Relaxed crystal structures

Ca2Al2SiO7 (P-421m), relaxed in r2SCAN:
{"group": "P-42_1m", "cell": {"a": 7.606, "c": 5.121}, "sites": [["Ca", "4e", 0.3445, 0.1555, 0.5152], ["Si", "2a", 0, 0, 0], ["Al", "4e", 0.1444, 0.3556, 0.9738], ["O", "2c", 0.5, 0, 0.178], ["O", "4e", 0.1451, 0.3549, 0.3085], ["O", "8f", 0.0932, 0.151, 0.8214]]}
